Relaxed crystal structures

Ta2Cr3Fe (R-3m), relaxed in PBEsol:
{"group": "R-3m", "cell": {"a": 4.76, "c": 12.071}, "sites": [["Ta", "6c", 0, 0, 0.375], ["Cr", "9d", 0.5, 0, 0.5], ["Fe", "3a", 0, 0, 0]]}

Ta2Cr3Fe (P63/mmc), relaxed in PBEsol:
{"group": "P6_3/mmc", "cell": {"a": 4.765, "c": 8.005}, "sites": [["Ta", "4f", "1/3", "2/3", 0.0607], ["Fe", "2a", 0, 0, 0], ["Cr", "6h", 0.8296, 0.6592, 0.25]]}

Ta2Cr3Fe (P63/mmc), relaxed in r2SCAN:
{"group": "P6_3/mmc", "cell": {"a": 4.809, "c": 8.14}, "sites": [["Ta", "4f", "1/3", "2/3", 0.0641], ["Fe", "2a", 0, 0, 0], ["Cr", "6h", 0.8292, 0.6584, 0.25]]}
